Relaxed structures from a DFT study of Sn on Ga's site at the threading screw (c-type) dislocation in GaN (P63mc)

They can include metastable forms and reference structures, such as a clean host or a free molecule. Learned potentials proposed many of the starting structures, and made any amorphous part.

The defect in the dipole's cell (Ga335N336Sn, charge +1), relaxed in r2SCAN:
672
Lattice="17.5781 -19.2567 2.5678 20.6375 19.2567 -2.5087 0 0 10.3674" pbc="T T T"
N 15.379 13.304 -1.392
N 16.965 10.537 -1.34
N 23.312 10.565 -1.304
N 24.896 13.331 -1.294
N 20.138 10.554 -1.244
N 18.546 13.315 -1.19
N 21.722 13.325 -1.163
N 23.294 16.094 -0.993
Ga 13.749 8.698 -0.919
Ga 26.515 8.738 -0.886
N 20.117 16.085 -0.949
Ga 15.345 11.451 -0.802
Ga 15.342 5.949 -0.66
Ga 24.911 5.995 -0.673
Ga 16.939 8.703 -0.685
Ga 23.324 8.732 -0.666
Ga 24.923 11.481 -0.733
Ga 20.132 8.719 -0.598
Ga 18.535 11.459 -0.62
Ga 21.73 11.471 -0.598
Ga 16.935 14.205 -0.573
Ga 18.536 5.964 -0.509
Ga 21.725 5.981 -0.51
Ga 20.129 14.211 -0.461
Ga 23.323 14.223 -0.511
N 4.254 3.242 -0.254
Ga 16.948 3.213 -0.327
Ga 20.135 3.226 -0.275
Ga 23.31 3.248 -0.338
Ga 18.523 16.953 -0.239
Ga 21.709 16.964 -0.226
Ga 12.197 0.462 0.018
Ga 15.382 0.467 -0.009
Ga 18.563 0.47 0.006
Ga 21.731 0.484 0.018
Ga 24.87 0.517 0
N 32.869 3.222 -0.015
N 7.498 3.231 0.055
N 9.265 0.388 0.232
Ga 2.643 2.288 0.229
Ga 5.833 2.287 0.349
Ga 23.378 -2.265 0.388
Ga 34.512 2.249 0.387
N 28.252 -3.162 0.491
Ga 13.825 -2.283 0.479
N 9.054 5.951 0.499
N 31.233 5.956 0.482
Ga 26.558 -2.242 0.625
Sn 31.248 2.084 0.603
N 29.532 3.224 0.649
N 10.621 8.706 0.693
N 29.657 8.728 0.737
Ga 24.978 -5.019 0.786
N 8.948 -3.145 0.772
N 10.741 3.214 0.805
N 7.43 -5.924 0.917
Ga 12.244 -5.021 0.905
Ga 10.634 -2.242 0.935
Ga 9.053 2.385 0.869
Ga 7.396 5.032 0.869
Ga 32.886 5.039 0.861
N 28.062 5.967 0.938
N 12.222 5.946 0.969
N 13.792 8.698 1.037
Ga 10.652 -7.767 1.14
Ga 26.568 -7.784 1.08
N 31.377 -3.158 1.149
Ga 8.987 7.779 1.147
N 26.484 8.733 1.069
Ga 28.15 -5.002 1.189
N 15.39 11.443 1.151
N 24.899 11.498 1.222
N 5.814 -3.163 1.312
Ga 29.709 5.045 1.33
N 15.37 5.921 1.297
N 24.897 5.96 1.282
N 16.963 8.689 1.269
N 23.311 8.724 1.287
N 18.552 11.465 1.333
Ga 29.739 -7.791 1.445
Ga 9.064 -4.982 1.36
N 13.799 3.137 1.436
N 26.474 3.182 1.35
Ga 10.583 5.024 1.388
N 18.549 5.935 1.446
N 21.725 5.95 1.445
N 20.136 8.708 1.355
N 21.724 11.482 1.355
N 16.976 14.226 1.38
N 23.309 14.254 1.443
Ga 7.477 -7.766 1.497
N 34.519 -3.167 1.519
Ga 29.735 -2.198 1.538
Ga 12.163 7.786 1.534
Ga 28.112 7.813 1.549
N 20.138 14.237 1.492
N 16.969 3.166 1.63
N 23.321 3.187 1.619
Ga 13.756 10.534 1.645
Ga 31.326 -5.038 1.683
N 7.163 -0.371 1.659
N 28.253 0.369 1.729
N 20.147 3.181 1.68
Ga 26.522 10.571 1.715
N 18.548 16.994 1.714
N 21.714 17.002 1.728
Ga 5.877 -5.029 1.782
N 4.166 -0.39 1.802
Ga 26.517 5.066 1.824
Ga 15.345 7.782 1.838
Ga 24.925 7.817 1.85
Ga 15.369 13.254 1.839
Ga 7.398 -2.252 1.885
N 1.026 -0.41 1.852
N 32.874 -0.359 1.871
N 36.071 -0.412 1.922
N 15.412 0.394 1.946
Ga 28.067 2.289 1.885
Ga 13.75 5.027 1.866
Ga 16.95 10.526 1.89
Ga 23.332 10.563 1.926
Ga 24.93 13.321 1.934
N 29.566 -0.249 2.03
N 12.25 0.289 1.973
N 18.586 0.418 1.961
N 21.771 0.427 1.976
N 24.973 0.417 1.964
Ga 18.541 7.791 1.996
Ga 21.734 7.808 2.001
Ga 20.139 10.547 1.986
Ga 18.545 13.285 2.038
Ga 12.229 2.218 2.051
Ga 16.946 5.041 2.096
Ga 23.328 5.064 2.088
Ga 21.735 13.303 2.067
N 18.62 -16.022 2.248
Ga 4.252 -2.279 2.185
Ga 32.904 -2.3 2.155
N 2.623 2.352 2.185
Ga 20.139 5.053 2.164
Ga 23.326 16.058 2.234
N 15.418 -16.029 2.302
N 17.016 -2.337 2.277
N 20.208 -2.326 2.263
N 23.411 -2.321 2.347
Ga 8.806 0.343 2.306
Ga 15.377 2.287 2.316
Ga 24.914 2.316 2.293
N 34.451 2.341 2.346
N 5.808 2.381 2.299
Ga 20.133 16.039 2.279
N 13.836 -2.362 2.431
Ga 18.556 2.3 2.397
Ga 21.738 2.31 2.4
N 17.006 -13.289 2.501
N 20.216 -13.283 2.507
N 18.614 -5.071 2.484
N 21.812 -5.062 2.534
N 18.61 -10.548 2.604
N 17.012 -7.813 2.628
N 20.214 -7.806 2.615
N 15.419 -5.081 2.582
N 26.643 -2.341 2.603
Ga 2.607 0.462 2.587
Ga 5.72 0.475 2.581
N 13.796 -13.293 2.654
N 23.428 -13.288 2.688
N 15.405 -10.553 2.682
N 21.818 -10.545 2.681
N 25.01 -5.05 2.742
Ga 17.002 -0.454 2.699
Ga 20.176 -0.446 2.704
Ga 23.36 -0.433 2.736
Ga 34.499 0.439 2.695
Ga 37.666 0.452 2.667
N 31.247 2.402 2.698
Ga 17.037 -16.977 2.801
N 13.813 -7.818 2.793
N 23.415 -7.8 2.754
Ga 13.844 -0.46 2.75
Ga 26.557 -0.436 2.767
Ga 31.407 0.513 2.809
N 8.966 2.27 2.825
N 7.424 5.061 2.823
N 32.852 5.078 2.813
N 12.201 -10.541 2.91
N 25.018 -10.549 2.914
N 12.232 -5.092 2.858
N 10.679 -2.423 2.895
N 26.603 -7.797 3.036
Ga 18.613 -3.202 2.977
Ga 21.798 -3.191 3.017
Ga 4.208 3.214 2.973
Ga 15.43 -14.225 3.126
Ga 18.615 -14.22 3.057
Ga 21.798 -14.219 3.144
N 10.61 -7.773 3.097
N 28.202 -5.062 3.147
Ga 15.442 -3.211 3.065
Ga 10.717 -0.535 3.104
N 9.033 7.768 3.105
Ga 17.021 -11.469 3.235
Ga 20.206 -11.464 3.237
Ga 17.027 -5.961 3.202
Ga 20.208 -5.952 3.181
Ga 24.994 -3.171 3.194
Ga 32.902 3.211 3.246
Ga 15.433 -8.718 3.34
Ga 18.615 -8.711 3.255
Ga 21.798 -8.707 3.321
Ga 23.389 -5.944 3.312
N 9.011 -4.992 3.321
Ga 7.381 3.18 3.268
N 10.628 4.971 3.35
N 29.632 5.035 3.285
Ga 13.834 -11.464 3.388
Ga 23.387 -11.467 3.4
N 29.786 -7.797 3.401
Ga 13.854 -5.973 3.381
Ga 12.302 -3.24 3.361
Ga 24.975 -8.712 3.537
N 7.434 -7.755 3.454
N 29.923 -2.475 3.479
N 12.205 7.753 3.492
N 28.067 7.8 3.504
Ga 12.241 -8.702 3.569
Ga 26.555 -5.954 3.607
N 31.415 -5.083 3.632
N 13.791 10.529 3.601
Ga 10.653 -11.46 3.683
Ga 10.656 -5.932 3.724
N 5.845 -4.98 3.74
Ga 28.185 -3.239 3.71
Ga 8.981 5.926 3.724
Ga 31.292 5.953 3.709
N 26.488 10.567 3.671
N 7.43 -2.171 3.844
N 27.943 2.262 3.827
N 13.796 4.986 3.824
N 26.457 5.047 3.777
N 15.377 7.764 3.793
N 24.894 7.806 3.804
N 16.966 10.535 3.843
N 15.38 13.3 3.791
Ga 9.065 -8.691 3.901
Ga 28.15 -8.715 3.868
Ga 29.592 3.236 3.925
N 18.552 7.78 3.949
Ga 10.573 8.698 3.921
N 20.139 10.553 3.939
N 23.313 10.564 3.879
N 24.896 13.33 3.89
Ga 29.748 -5.972 4.033
Ga 9.081 -3.164 3.977
N 12.242 2.176 3.996
Ga 10.566 3.138 3.997
N 23.302 5.041 4.041
N 21.724 7.796 3.954
Ga 29.702 8.725 3.965
N 18.548 13.312 3.992
N 21.723 13.324 4.021
Ga 7.479 -5.928 4.144
N 32.987 -2.265 4.1
N 4.256 -2.232 4.14
Ga 29.706 -0.708 4.133
N 16.965 5.012 4.051
N 20.137 5.028 4.117
N 24.862 2.284 4.242
Ga 12.154 5.931 4.197
Ga 28.094 5.987 4.166
N 20.118 16.083 4.235
N 23.294 16.093 4.191
N 15.381 2.246 4.269
Ga 13.749 8.696 4.265
Ga 26.516 8.736 4.298
Ga 31.389 -3.307 4.395
N 18.555 2.265 4.351
N 21.721 2.276 4.353
Ga 15.346 11.448 4.382
Ga 5.898 -3.174 4.537
N 2.647 0.502 4.539
N 5.85 0.536 4.513
Ga 15.342 5.949 4.524
Ga 24.911 5.995 4.512
Ga 16.939 8.702 4.499
Ga 23.324 8.731 4.518
Ga 24.924 11.48 4.451
N 34.497 0.479 4.647
N 37.675 0.491 4.621
Ga 26.477 3.266 4.582
Ga 20.132 8.718 4.586
Ga 18.536 11.456 4.563
Ga 21.73 11.471 4.585
Ga 16.937 14.2 4.608
Ga 34.528 -3.236 4.743
N 13.776 -0.51 4.706
N 16.975 -0.492 4.653
N 20.155 -0.483 4.658
N 23.309 -0.478 4.689
N 26.392 -0.478 4.724
N 31.305 0.387 4.721
Ga 13.741 3.199 4.659
Ga 18.536 5.964 4.675
Ga 21.725 5.981 4.674
Ga 20.13 14.21 4.722
Ga 23.323 14.222 4.672
N 17.011 -16.918 4.758
Ga 23.309 3.248 4.847
N 18.6 -3.227 4.932
Ga 7.509 -0.402 4.898
Ga 27.993 0.509 4.932
N 4.252 3.242 4.929
Ga 16.948 3.213 4.857
Ga 20.134 3.226 4.909
Ga 18.523 16.95 4.942
N 18.607 -14.174 5.011
N 15.393 -3.233 5.021
N 21.805 -3.222 4.973
Ga 4.262 -0.449 5.036
Ga 21.709 16.963 4.957
N 15.408 -14.181 5.081
N 21.804 -14.165 5.097
N 20.213 -5.963 5.136
Ga 1.063 -0.462 5.08
Ga 32.915 -0.524 5.104
Ga 36.096 -0.479 5.149
N 10.465 -0.406 5.084
N 17.008 -11.442 5.189
N 20.211 -11.437 5.19
N 18.611 -8.703 5.208
N 17.006 -5.968 5.156
N 25.016 -3.217 5.155
Ga 12.197 0.462 5.201
Ga 15.382 0.467 5.175
Ga 18.562 0.47 5.189
Ga 21.729 0.483 5.202
Ga 24.866 0.516 5.186
N 7.497 3.231 5.239
N 32.816 3.212 5.204
N 13.806 -11.443 5.342
N 15.406 -8.705 5.294
N 21.817 -8.703 5.275
N 13.796 -5.964 5.338
N 23.42 -5.962 5.268
N 12.167 -3.207 5.325
N 23.413 -11.447 5.354
N 9.265 0.388 5.415
Ga 2.639 2.288 5.412
Ga 15.432 -16.057 5.533
Ga 18.611 -16.049 5.477
N 12.199 -8.703 5.526
N 25.017 -8.716 5.493
Ga 17.006 -2.284 5.506
Ga 20.192 -2.279 5.49
Ga 5.832 2.287 5.533
N 10.608 -11.465 5.639
N 26.62 -5.956 5.566
Ga 23.377 -2.265 5.572
Ga 34.474 2.256 5.571
Ga 17.02 -13.3 5.73
Ga 20.2 -13.294 5.737
N 10.591 -5.935 5.683
Ga 18.61 -5.035 5.713
N 28.247 -3.172 5.671
Ga 13.824 -2.283 5.663
N 9.054 5.951 5.683
N 31.231 5.967 5.664
Ga 18.611 -10.542 5.834
N 28.199 -8.726 5.825
Ga 20.206 -7.787 5.845
Ga 15.426 -5.038 5.812
Ga 21.796 -5.03 5.763
Ga 26.556 -2.245 5.81
Ga 13.844 -13.295 5.883
Ga 23.381 -13.301 5.914
Ga 15.429 -10.544 5.913
Ga 21.796 -10.542 5.911
N 9.021 -8.699 5.857
Ga 17.02 -7.79 5.859
Ga 31.261 2.259 5.855
N 29.586 3.211 5.86
N 10.62 8.705 5.877
N 29.657 8.731 5.922
Ga 13.834 -7.789 6.024
Ga 23.391 -7.787 5.983
N 29.792 -5.954 5.99
Ga 24.977 -5.021 5.97
N 8.948 -3.146 5.956
N 10.74 3.214 5.988
Ga 32.878 5.032 6.036
Ga 24.98 -10.554 6.142
Ga 12.241 -10.541 6.138
N 7.431 -5.925 6.1
Ga 12.244 -5.021 6.089
Ga 10.634 -2.242 6.118
Ga 9.052 2.385 6.053
Ga 7.396 5.032 6.053
N 28.06 5.968 6.119
N 12.222 5.945 6.153
N 13.792 8.697 6.221
Ga 10.651 -7.767 6.324
Ga 26.567 -7.786 6.264
N 31.379 -3.169 6.328
Ga 8.986 7.778 6.331
N 26.484 8.734 6.253
N 15.391 11.439 6.335
Ga 28.147 -5.01 6.372
N 24.899 11.498 6.405
Ga 9.064 -4.982 6.544
N 5.814 -3.164 6.496
N 26.486 3.178 6.534
Ga 29.709 5.041 6.499
N 15.37 5.92 6.481
N 24.9 5.958 6.467
N 16.963 8.687 6.453
N 20.137 8.707 6.539
N 23.312 8.723 6.471
N 18.554 11.462 6.517
N 21.725 11.481 6.539
Ga 29.738 -7.794 6.628
N 13.799 3.137 6.62
Ga 10.583 5.023 6.572
N 18.549 5.934 6.63
N 21.726 5.949 6.628
N 16.98 14.215 6.562
N 23.309 14.253 6.627
Ga 7.478 -7.767 6.681
N 34.523 -3.176 6.7
Ga 29.725 -2.232 6.716
Ga 12.163 7.785 6.718
Ga 28.112 7.812 6.731
N 20.139 14.235 6.675
N 7.163 -0.371 6.842
N 16.969 3.166 6.814
N 23.325 3.186 6.803
Ga 13.756 10.533 6.829
Ga 31.326 -5.045 6.865
N 28.241 0.356 6.907
N 20.148 3.18 6.864
Ga 26.522 10.571 6.899
N 18.55 16.989 6.896
N 21.716 17.001 6.911
Ga 5.877 -5.029 6.965
N 1.027 -0.41 7.035
N 4.166 -0.39 6.986
Ga 28.107 2.289 7.029
Ga 13.75 5.026 7.05
Ga 26.521 5.063 7.007
Ga 15.345 7.781 7.021
Ga 24.926 7.816 7.033
Ga 15.37 13.249 7.023
Ga 7.399 -2.252 7.069
N 32.891 -0.393 7.066
N 36.072 -0.415 7.107
N 15.412 0.394 7.13
N 18.586 0.418 7.145
N 24.97 0.417 7.149
Ga 16.951 10.524 7.074
Ga 23.333 10.562 7.109
Ga 24.93 13.32 7.118
N 29.526 -0.299 7.235
N 12.25 0.289 7.157
N 21.77 0.426 7.159
Ga 12.229 2.218 7.235
Ga 18.542 7.79 7.18
Ga 21.735 7.807 7.185
Ga 20.14 10.545 7.17
Ga 18.548 13.279 7.223
Ga 32.907 -2.317 7.335
Ga 16.946 5.041 7.28
Ga 20.139 5.052 7.347
Ga 23.329 5.063 7.272
Ga 21.736 13.301 7.25
N 18.614 -16.022 7.432
Ga 4.252 -2.279 7.368
N 20.207 -2.326 7.446
N 2.624 2.351 7.368
Ga 23.327 16.057 7.418
N 15.401 -16.03 7.489
N 17.016 -2.337 7.461
N 23.411 -2.321 7.531
Ga 8.806 0.343 7.489
Ga 15.377 2.287 7.5
Ga 24.924 2.316 7.475
N 34.458 2.333 7.529
N 5.808 2.381 7.482
Ga 20.136 16.037 7.463
N 13.836 -2.362 7.614
Ga 18.557 2.3 7.581
Ga 21.741 2.31 7.583
N 17.003 -13.29 7.685
N 20.214 -13.284 7.691
N 18.613 -5.071 7.667
N 21.812 -5.062 7.718
N 13.793 -13.291 7.839
N 18.61 -10.549 7.787
N 17.011 -7.813 7.812
N 20.214 -7.807 7.799
N 15.419 -5.081 7.765
N 26.644 -2.339 7.788
Ga 2.607 0.462 7.77
Ga 5.721 0.475 7.764
Ga 31.351 0.506 7.816
Ga 37.666 0.45 7.849
N 23.427 -13.288 7.872
N 15.404 -10.553 7.866
N 21.817 -10.545 7.865
N 23.415 -7.8 7.938
N 25.01 -5.05 7.926
Ga 13.844 -0.46 7.934
Ga 17.002 -0.454 7.883
Ga 20.176 -0.446 7.888
Ga 23.36 -0.433 7.92
Ga 26.558 -0.431 7.945
Ga 34.495 0.433 7.876
N 31.239 2.399 7.865
Ga 17.026 -16.975 7.984
N 13.813 -7.817 7.977
N 12.232 -5.092 8.041
N 8.966 2.27 8.008
N 7.424 5.061 8.006
N 32.85 5.078 7.992
N 12.201 -10.539 8.094
N 25.018 -10.55 8.098
N 10.679 -2.422 8.078
Ga 18.613 -14.22 8.241
N 26.602 -7.799 8.22
Ga 15.443 -3.21 8.248
Ga 18.613 -3.202 8.161
Ga 21.798 -3.191 8.2
Ga 4.209 3.214 8.156
Ga 15.424 -14.226 8.309
Ga 21.797 -14.219 8.327
N 10.61 -7.772 8.281
N 28.199 -5.068 8.331
Ga 10.717 -0.535 8.287
N 9.033 7.769 8.289
Ga 17.02 -11.469 8.419
Ga 20.205 -11.465 8.421
Ga 18.615 -8.712 8.438
Ga 17.027 -5.961 8.386
Ga 20.207 -5.952 8.365
Ga 24.994 -3.17 8.377
Ga 32.902 3.2 8.378
Ga 15.432 -8.718 8.524
Ga 21.798 -8.707 8.505
Ga 23.388 -5.944 8.495
N 9.011 -4.991 8.505
Ga 12.302 -3.24 8.545
Ga 7.381 3.181 8.451
N 10.628 4.972 8.533
N 29.627 5.062 8.46
Ga 13.832 -11.465 8.572
Ga 23.386 -11.467 8.583
N 7.434 -7.754 8.638
N 29.786 -7.8 8.585
Ga 13.854 -5.973 8.565
Ga 24.974 -8.713 8.721
N 29.923 -2.502 8.658
N 12.205 7.754 8.676
N 28.065 7.806 8.688
Ga 12.241 -8.701 8.753
Ga 26.553 -5.957 8.792
N 31.416 -5.091 8.815
N 13.791 10.531 8.785
Ga 10.653 -11.458 8.868
Ga 10.656 -5.931 8.908
N 5.845 -4.98 8.923
Ga 28.179 -3.248 8.898
Ga 8.981 5.926 8.907
Ga 31.296 5.954 8.889
N 26.487 10.569 8.854
N 7.43 -2.171 9.027
N 27.941 2.258 8.985
Ga 29.569 3.263 9.044
N 13.796 4.986 9.007
N 26.459 5.048 8.963
N 15.376 7.765 8.977
N 24.894 7.807 8.988
Ga 9.064 -8.69 9.084
Ga 28.149 -8.716 9.052
N 18.552 7.781 9.133
N 21.723 7.797 9.138
Ga 10.573 8.699 9.105
Ga 29.702 8.727 9.148
Ga 29.748 -5.976 9.217
Ga 9.081 -3.164 9.16
N 12.242 2.176 9.18
Ga 10.567 3.138 9.181
N 16.965 5.012 9.234
N 23.302 5.042 9.224
Ga 7.479 -5.927 9.328
N 32.995 -2.299 9.283
N 4.256 -2.232 9.324
Ga 29.68 -0.734 9.276
N 20.137 5.028 9.3
N 24.864 2.285 9.426
Ga 12.154 5.931 9.38
Ga 28.091 5.995 9.351
N 15.381 2.246 9.453
N 18.555 2.265 9.535
N 21.722 2.276 9.536
Ga 31.386 -3.319 9.584
Ga 5.899 -3.175 9.721
N 2.648 0.502 9.723
N 5.851 0.536 9.697
N 16.976 -0.491 9.837
N 20.156 -0.483 9.842
N 31.333 0.293 9.773
N 34.501 0.471 9.832
N 37.678 0.49 9.804
Ga 13.741 3.199 9.842
Ga 26.483 3.263 9.76
N 17.013 -16.919 9.94
Ga 34.538 -3.253 9.929
N 13.776 -0.51 9.89
N 23.312 -0.477 9.873
N 26.4 -0.472 9.906
N 18.6 -3.227 10.116
Ga 7.509 -0.402 10.081
Ga 28 0.517 10.118
N 18.607 -14.175 10.195
N 15.393 -3.233 10.205
N 21.806 -3.222 10.157
Ga 4.263 -0.449 10.22
N 15.407 -14.183 10.264
N 21.804 -14.165 10.281
N 17.006 -5.967 10.34
N 20.214 -5.963 10.319
N 25.018 -3.214 10.338
Ga 32.94 -0.573 10.256
Ga 1.066 -0.464 10.264
Ga 36.104 -0.486 10.331
N 10.465 -0.406 10.268
N 17.008 -11.443 10.373
N 20.211 -11.437 10.374
N 18.611 -8.703 10.391
N 13.806 -11.444 10.526
N 23.413 -11.447 10.538
N 15.406 -8.706 10.478
N 21.817 -8.703 10.459
N 13.797 -5.964 10.521
N 23.421 -5.961 10.452
N 12.167 -3.207 10.508
Ga 15.435 -16.06 10.712
Ga 18.612 -16.049 10.659
N 12.2 -8.702 10.709
N 25.018 -8.715 10.677
Ga 17.006 -2.284 10.69
Ga 20.192 -2.279 10.674
N 10.609 -11.462 10.825
N 26.622 -5.953 10.751
Ga 17.019 -13.3 10.913
Ga 20.2 -13.294 10.92
N 10.591 -5.935 10.867
Ga 18.611 -5.035 10.897
Ga 21.797 -5.029 10.947
Ga 18.611 -10.543 11.018
N 9.021 -8.698 11.041
N 28.199 -8.725 11.009
Ga 17.02 -7.79 11.042
Ga 20.206 -7.787 11.029
Ga 15.426 -5.037 10.996
Ga 13.841 -13.298 11.063
Ga 23.381 -13.3 11.098
Ga 15.428 -10.544 11.096
Ga 21.796 -10.541 11.094
Ga 13.835 -7.789 11.207
Ga 23.391 -7.786 11.167
N 29.792 -5.95 11.174
Ga 24.981 -10.553 11.326
Ga 12.242 -10.54 11.321
